Relaxed structures from a DFT study of interstitial Cl in amorphous In-Ga oxide (In:Ga = 1:5)

They can include metastable forms and reference structures, such as a clean host or a free molecule. Learned potentials proposed many of the starting structures, and made any amorphous part.

A periodic cell (ClGa60In12O108, charge -1), relaxed in r2SCAN:
181
Lattice="13.1346 0 0 0 13.1346 0 0 0 13.1346" pbc="T T T"
O 4.08 9.803 0.024
O 5.145 12.404 0.005
O 9.426 1.828 0.224
O 6.855 9.707 0.312
Ga 0.574 6.613 0.422
O 0.981 12.696 0.506
O 11.894 10.713 0.613
Ga 10.488 7.497 0.745
O 9.453 9.059 0.733
Ga 2.396 9.444 0.667
O 7.72 4.565 0.996
O 8.908 11.597 1.018
Ga 3.217 2.23 1.069
O 4.618 7.223 1.096
Ga 0.105 3.437 1.207
O 1.858 7.748 1.226
O 6.919 0.726 1.369
In 6.473 2.912 1.612
O 0.196 5.251 1.61
O 3.504 0.429 1.811
Ga 10.156 2.214 1.827
In 5.53 9.079 1.805
O 1.564 2.499 1.931
Ga 5.19 12.816 1.89
Ga 2.018 12.471 1.981
O 11.858 2.705 2.115
O 10.015 6.294 2.085
O 4.486 3.028 2.17
O 11.734 8.139 2.23
Ga 8.628 10.143 2.227
O 2.299 10.601 2.15
Ga 8.327 12.881 2.165
Ga 11.822 9.982 2.329
Ga 8.698 5.105 2.446
Ga 3.26 7.144 2.496
O 5.386 11.063 2.487
O 9.631 0.777 2.947
O 7.489 8.809 2.879
O 9.514 3.563 2.961
O 2.776 5.433 2.962
O 10.233 10.393 3.207
O 4.455 8.296 3.42
O 1.362 0.054 3.536
Ga 10.972 7.093 3.527
O 13.018 10.478 3.53
O 7.9 11.595 3.469
Ga 3.929 4.086 3.605
O 5.607 0.169 3.711
Ga 1.394 1.96 3.742
O 6.778 3.069 3.7
In 0.812 5.304 3.657
Ga 1.545 9.816 3.683
O 7.76 5.891 3.816
O 1.857 7.999 3.874
Ga 6.171 11.557 4.142
In 11.178 3.767 4.238
O 11.94 5.721 4.185
O 0.213 3.336 4.308
Ga 7.972 7.718 4.302
O 2.944 2.761 4.448
O 4.976 5.147 4.59
O 9.777 7.875 4.643
Ga 6.679 4.648 4.693
Ga 9.831 0.764 4.83
Ga 10.213 10.636 5.022
In 6.276 1.493 5.147
O 11.257 1.853 5.14
Ga 4.982 8.595 5.156
O 5.106 10.464 5.298
O 1.867 10.645 5.312
Ga 1.552 12.534 5.31
O 8.337 1.594 5.553
O 1.248 5.864 5.591
O 6.642 7.882 5.564
O 1.209 1.318 5.681
Ga 2.076 7.491 5.654
O 9.84 12.312 5.708
O 9.752 4.404 5.794
O 11.555 9.642 5.888
O 3.301 13.069 5.981
Ga 3.085 1.934 6.142
Ga 12.833 2.305 6.122
O 8.9 9.874 6.146
O 6.451 12.497 6.083
O 3.809 7.654 6.193
O 13.08 12.041 6.217
O 4.862 2.362 6.415
O 7.133 4.137 6.447
Ga 0.175 10.13 6.356
Ga 4.667 11.916 6.45
Ga 8.697 3.103 6.548
Ga 10.306 8.435 6.654
O 12.248 3.927 6.83
Ga 12.967 5.694 6.798
O 11.497 6.808 6.846
O 1.084 8.497 6.802
O 8.998 7.128 7.046
Ga 10.082 5.646 7.12
In 8.171 11.633 7.052
O 3.77 5.148 7.491
O 2.203 2.823 7.623
In 7.158 7.665 7.646
O 12.545 1.466 7.808
In 5.492 3.978 7.783
Ga 4.239 6.949 7.938
Ga 12.823 12.772 7.855
O 9.456 2.334 8.036
O 5.364 8.575 8.125
O 4.492 11.461 8.205
O 6.616 1.842 8.326
Ga 2.233 4.613 8.309
O 0.771 5.65 8.289
O 0.07 10.149 8.286
O 5.944 6.064 8.509
O 10.307 9.199 8.549
In 11.419 3.014 8.706
Ga 1.448 8.771 8.664
O 1.339 12.862 8.658
O 10.097 4.823 8.756
O 7.35 10.45 8.805
O 8.539 12.732 8.801
Ga 1.863 1.526 8.892
O 2.794 7.402 8.936
O 11.461 12.118 8.903
O 3.551 0.744 8.981
Ga 8.234 1.399 9.042
Ga 5.52 10.136 9.038
Ga 11.667 10.276 9.222
Ga 2.909 11.968 9.209
Ga 5.142 1.538 9.387
O 2.534 10.095 9.436
O 7.957 7.325 9.596
O 4.923 3.333 9.783
Ga 9.45 8.277 9.915
O 0.621 7.904 10.128
O 12.251 4.267 10.223
O 2.266 4.759 10.167
Ga 8.238 11.441 10.185
O 1.044 2.216 10.33
Ga 10.776 5.316 10.394
Ga 6.476 6.391 10.358
O 10.985 1.716 10.489
Ga 2.061 6.647 10.547
O 10.823 7.14 10.497
Ga 11.198 13.039 10.491
O 5.009 10.159 10.789
O 5.412 0.586 10.887
O 8.241 1.726 10.869
O 11.719 9.841 11.034
Ga 0.766 4.071 11.078
O 2.923 11.965 11.1
O 9.816 12.04 11.113
O 7.132 4.813 11.154
O 4.781 5.799 11.159
Ga 12.318 8.079 11.184
O 8.822 9.493 11.203
Ga 3.112 9.871 11.22
Ga 5.34 3.998 11.481
O 12.7 12.672 11.504
O 3.077 7.932 11.595
O 7.211 11.854 11.623
Ga 9.755 2.442 11.673
O 9.866 4.319 11.752
O 6.362 7.652 11.81
Ga 3.98 0.059 11.91
O 0.908 5.877 11.931
In 0.894 1.095 12.098
In 6.975 0.761 12.271
Ga 4.598 7.213 12.384
O 1.379 9.995 12.367
Ga 5.803 10.803 12.356
O 2.941 1.42 12.523
Ga 8.333 5.147 12.471
Ga 7.898 8.449 12.529
O 0.198 3.025 12.593
In 10.106 10.681 12.619
O 5.971 2.681 12.71
O 8.961 6.87 12.717
Ga 0.143 11.328 12.674
O 12.111 7.455 12.916
Cl 3.289 4.267 12.984

A periodic cell (ClGa60In12O108, charge -1), relaxed in HSE06:
181
Lattice="13.1346 0 0 0 13.1346 0 0 0 13.1346" pbc="T T T"
O 5.144 12.396 0.005
O 9.452 1.83 0.225
O 6.836 9.697 0.299
Ga 0.575 6.609 0.423
O 0.968 12.709 0.522
O 11.87 10.721 0.608
Ga 10.482 7.498 0.746
O 9.448 9.057 0.733
Ga 2.383 9.452 0.667
O 7.73 4.551 1
O 8.907 11.587 1.019
Ga 3.213 2.223 1.076
O 4.603 7.251 1.088
Ga 0.108 3.432 1.207
O 1.85 7.755 1.226
O 6.918 0.726 1.359
In 6.464 2.914 1.608
O 0.206 5.244 1.608
O 3.508 0.422 1.814
Ga 10.172 2.206 1.829
In 5.536 9.078 1.806
O 1.57 2.507 1.938
Ga 5.188 12.804 1.886
Ga 2.011 12.481 1.987
O 11.873 2.68 2.102
O 10.002 6.302 2.086
O 2.297 10.614 2.147
O 4.482 3.038 2.164
O 11.712 8.148 2.231
Ga 8.631 10.141 2.232
Ga 8.322 12.877 2.154
Ga 11.802 9.988 2.322
Ga 8.704 5.096 2.446
Ga 3.254 7.159 2.5
O 5.379 11.055 2.484
O 9.614 0.779 2.945
O 7.49 8.806 2.873
O 9.545 3.569 2.953
O 2.766 5.45 2.971
O 10.225 10.393 3.219
O 4.484 8.278 3.418
O 1.365 0.067 3.544
Ga 10.96 7.094 3.524
O 13.011 10.487 3.5
O 7.885 11.592 3.451
Ga 3.914 4.092 3.595
O 5.614 0.161 3.707
Ga 1.389 1.969 3.747
O 6.784 3.059 3.687
In 0.803 5.293 3.652
Ga 1.535 9.839 3.677
O 7.758 5.879 3.811
O 1.887 8.037 3.873
Ga 6.165 11.55 4.136
O 11.931 5.715 4.159
O 0.205 3.342 4.299
In 11.176 3.773 4.251
Ga 7.968 7.706 4.29
O 2.937 2.769 4.451
O 4.98 5.131 4.573
O 9.767 7.87 4.643
Ga 6.676 4.633 4.681
Ga 9.82 0.771 4.824
Ga 10.219 10.642 5.032
In 6.279 1.486 5.13
O 11.249 1.857 5.13
Ga 4.989 8.591 5.155
O 5.101 10.463 5.291
O 1.845 10.663 5.304
Ga 1.545 12.546 5.316
O 8.33 1.604 5.55
O 1.223 5.904 5.563
Ga 2.078 7.512 5.648
O 6.653 7.888 5.563
O 1.204 1.331 5.684
O 9.823 12.32 5.693
O 9.75 4.401 5.802
O 11.561 9.647 5.891
O 3.299 13.073 5.983
Ga 3.094 1.935 6.138
Ga 12.817 2.294 6.123
O 6.449 12.485 6.081
O 3.814 7.654 6.191
O 8.919 9.891 6.167
O 13.09 12.049 6.245
O 4.876 2.356 6.397
O 7.124 4.14 6.441
Ga 0.178 10.138 6.373
Ga 4.663 11.913 6.446
Ga 8.686 3.109 6.55
Ga 10.306 8.444 6.663
O 12.249 3.922 6.821
Ga 12.968 5.689 6.787
O 11.501 6.804 6.831
O 1.109 8.52 6.808
Ga 10.091 5.65 7.115
O 9.008 7.13 7.056
In 8.169 11.642 7.052
O 3.779 5.146 7.497
O 2.235 2.81 7.638
In 7.156 7.621 7.638
O 12.52 1.467 7.805
In 5.489 3.971 7.775
Ga 4.238 6.952 7.938
Ga 12.834 12.784 7.877
O 9.444 2.356 8.042
O 5.386 8.563 8.125
O 4.475 11.433 8.189
O 6.617 1.838 8.339
Ga 2.244 4.607 8.31
O 0.782 5.632 8.263
O 0.067 10.136 8.296
O 5.941 6.056 8.513
O 10.318 9.186 8.557
In 11.413 3.016 8.701
O 10.12 4.827 8.748
Ga 1.45 8.769 8.677
O 1.354 12.873 8.666
O 7.342 10.492 8.808
O 8.554 12.745 8.789
Ga 1.902 1.523 8.915
O 2.795 7.398 8.936
O 11.486 12.114 8.927
O 3.574 0.729 8.99
Ga 8.238 1.406 9.046
Ga 5.526 10.13 9.03
Ga 11.669 10.27 9.231
Ga 2.912 11.954 9.215
Ga 5.151 1.54 9.4
O 2.526 10.091 9.458
O 7.95 7.332 9.59
O 4.939 3.337 9.776
Ga 9.45 8.271 9.919
O 0.614 7.889 10.129
O 12.251 4.251 10.222
O 2.256 4.765 10.162
Ga 8.232 11.473 10.178
O 1.07 2.208 10.343
Ga 10.781 5.305 10.392
Ga 6.478 6.39 10.361
O 10.972 1.709 10.482
Ga 2.059 6.648 10.55
O 10.816 7.126 10.506
Ga 11.198 13.035 10.505
O 5.019 10.16 10.78
O 5.403 0.611 10.914
O 8.244 1.715 10.874
O 11.707 9.821 11.032
Ga 0.768 4.067 11.078
O 2.939 11.959 11.098
O 9.82 12.02 11.106
O 7.136 4.821 11.16
O 4.792 5.795 11.171
Ga 12.312 8.069 11.186
O 8.821 9.476 11.211
Ga 3.123 9.873 11.235
Ga 5.349 4 11.477
O 12.694 12.684 11.526
O 3.077 7.928 11.59
O 7.209 11.873 11.619
Ga 9.757 2.438 11.674
O 9.858 4.314 11.741
O 6.359 7.647 11.807
Ga 3.977 0.053 11.919
O 0.916 5.87 11.937
In 0.889 1.099 12.108
In 6.969 0.773 12.273
Ga 5.808 10.807 12.344
Ga 4.597 7.216 12.379
O 1.363 10.011 12.381
O 2.929 1.397 12.542
Ga 8.336 5.144 12.476
Ga 7.892 8.442 12.525
O 0.208 3.022 12.595
In 10.09 10.671 12.616
O 5.993 2.695 12.711
O 8.951 6.865 12.73
Ga 0.134 11.341 12.696
O 12.108 7.444 12.919
Cl 3.303 4.239 12.965
O 4.052 9.816 13.131

A periodic cell (Ga60In12O108), relaxed in r2SCAN:
180
Lattice="13.1346 0 0 0 13.1346 0 0 0 13.1346" pbc="T T T"
O 9.387 1.836 0.181
O 6.812 9.685 0.244
Ga 0.608 6.593 0.423
O 1.092 12.696 0.48
O 11.938 10.727 0.61
Ga 10.505 7.52 0.722
O 9.463 9.077 0.71
Ga 2.389 9.485 0.726
O 7.711 4.598 0.937
O 8.886 11.596 1.022
Ga 0.096 3.41 1.142
Ga 3.198 2.142 1.2
O 4.641 7.179 1.155
O 1.867 7.767 1.236
O 6.919 0.726 1.338
In 6.459 2.935 1.562
O 0.197 5.222 1.587
Ga 10.126 2.219 1.787
In 5.564 9.056 1.799
O 3.528 0.421 1.874
O 4.408 3.33 1.885
Ga 5.23 12.811 1.859
O 1.557 2.534 1.95
O 10.002 6.315 2.05
Ga 2.017 12.461 2.015
O 11.824 2.744 2.064
O 11.736 8.152 2.209
Ga 8.655 10.146 2.242
O 2.359 10.616 2.207
Ga 8.313 12.88 2.178
Ga 11.846 9.994 2.325
Ga 8.684 5.127 2.401
O 5.432 11.062 2.439
Ga 3.242 7.181 2.536
O 9.633 0.783 2.921
O 9.462 3.565 2.924
O 2.741 5.463 2.944
O 7.506 8.803 2.857
O 10.259 10.401 3.211
O 4.452 8.337 3.417
O 1.333 0.069 3.536
Ga 3.923 4.131 3.539
Ga 10.956 7.107 3.501
O 13.049 10.513 3.505
O 7.911 11.588 3.484
O 6.641 3.062 3.647
In 0.782 5.314 3.645
O 5.647 0.175 3.685
Ga 1.56 9.836 3.723
Ga 1.376 1.975 3.75
O 7.74 5.892 3.782
O 1.861 8.021 3.897
O 11.913 5.725 4.149
Ga 6.17 11.559 4.133
In 11.147 3.78 4.189
O 3.009 2.725 4.348
O 0.204 3.352 4.309
Ga 7.966 7.714 4.297
Ga 6.657 4.646 4.646
O 4.952 5.163 4.58
O 9.77 7.874 4.635
Ga 9.844 0.781 4.808
Ga 10.236 10.66 5.028
O 11.261 1.884 5.111
In 6.286 1.468 5.174
Ga 4.979 8.621 5.154
O 5.08 10.486 5.275
O 1.869 10.669 5.346
Ga 1.538 12.558 5.319
O 8.347 1.644 5.482
O 1.222 5.886 5.583
O 6.641 7.903 5.563
O 1.219 1.354 5.665
Ga 2.065 7.503 5.679
O 9.839 12.336 5.697
O 9.762 4.417 5.791
O 11.576 9.65 5.886
O 3.318 13.1 5.907
Ga 3.113 1.946 6.084
Ga 12.833 2.354 6.101
O 8.918 9.886 6.146
O 6.436 12.484 6.081
O 3.805 7.686 6.189
O 13.061 12.053 6.213
O 4.876 2.398 6.402
O 7.134 4.159 6.405
Ga 0.188 10.146 6.389
Ga 4.634 11.922 6.447
Ga 8.701 3.112 6.536
Ga 10.314 8.447 6.647
Ga 12.975 5.726 6.829
O 12.277 3.965 6.857
O 11.499 6.828 6.852
O 1.113 8.522 6.851
In 8.172 11.64 7.049
Ga 10.087 5.657 7.12
O 8.999 7.144 7.055
O 3.752 5.235 7.473
O 2.226 2.873 7.551
In 5.46 4.073 7.675
In 7.168 7.738 7.651
O 12.542 1.495 7.77
Ga 12.821 12.816 7.841
Ga 4.229 7.027 7.941
O 9.496 2.334 7.999
O 5.358 8.624 8.114
O 6.734 1.608 8.151
O 4.39 11.435 8.19
Ga 2.235 4.623 8.28
O 0.823 5.73 8.301
O 0.094 10.161 8.322
O 10.323 9.232 8.542
O 1.382 12.898 8.542
O 5.913 6.119 8.556
In 11.441 3.026 8.701
Ga 1.455 8.815 8.73
O 3.63 0.776 8.819
Ga 1.941 1.545 8.805
O 10.129 4.834 8.762
O 7.312 10.474 8.801
O 8.667 12.659 8.81
O 11.499 12.146 8.928
Ga 8.32 1.328 8.992
O 2.829 7.487 8.996
Ga 5.489 10.187 9.031
Ga 5.259 1.473 9.205
Ga 11.675 10.31 9.23
Ga 2.875 12.025 9.284
O 5.149 3.292 9.631
O 7.967 7.376 9.591
O 2.471 10.174 9.637
Ga 9.484 8.288 9.897
O 2.328 4.717 10.144
O 1.111 2.21 10.247
O 12.31 4.281 10.217
O 0.666 7.893 10.203
Ga 8.276 11.396 10.198
Ga 6.524 6.382 10.342
Ga 10.832 5.327 10.387
O 11.011 1.73 10.474
Ga 2.07 6.583 10.541
O 10.853 7.155 10.48
Ga 11.23 13.052 10.525
O 5.486 0.658 10.816
O 8.264 1.76 10.802
O 4.921 10.284 10.775
O 7.314 4.819 11.018
O 11.72 9.855 11.039
Ga 0.818 4.005 11.059
O 2.666 12.561 11.084
Ga 12.324 8.108 11.194
O 8.828 9.53 11.166
O 9.825 12.085 11.162
Ga 5.666 3.859 11.317
Ga 3.167 9.611 11.275
O 4.844 5.506 11.426
O 12.735 12.674 11.513
Ga 9.775 2.458 11.638
O 3.181 7.752 11.61
O 7.203 11.845 11.605
O 9.949 4.332 11.773
O 6.328 7.604 11.768
Ga 4.051 0.295 11.876
In 1.127 0.989 11.951
O 1.082 5.767 12.009
In 7.073 0.739 12.231
Ga 8.408 5.17 12.441
O 1.426 9.99 12.377
Ga 5.76 10.845 12.35
Ga 4.654 7.013 12.471
Ga 7.884 8.465 12.469
O 3.101 1.736 12.561
O 0.361 2.934 12.564
In 10.133 10.71 12.641
O 6.067 2.654 12.654
O 8.972 6.91 12.667
Ga 0.193 11.343 12.669
O 12.141 7.405 12.894
O 4.05 9.785 13.121
O 5.093 12.456 13.095
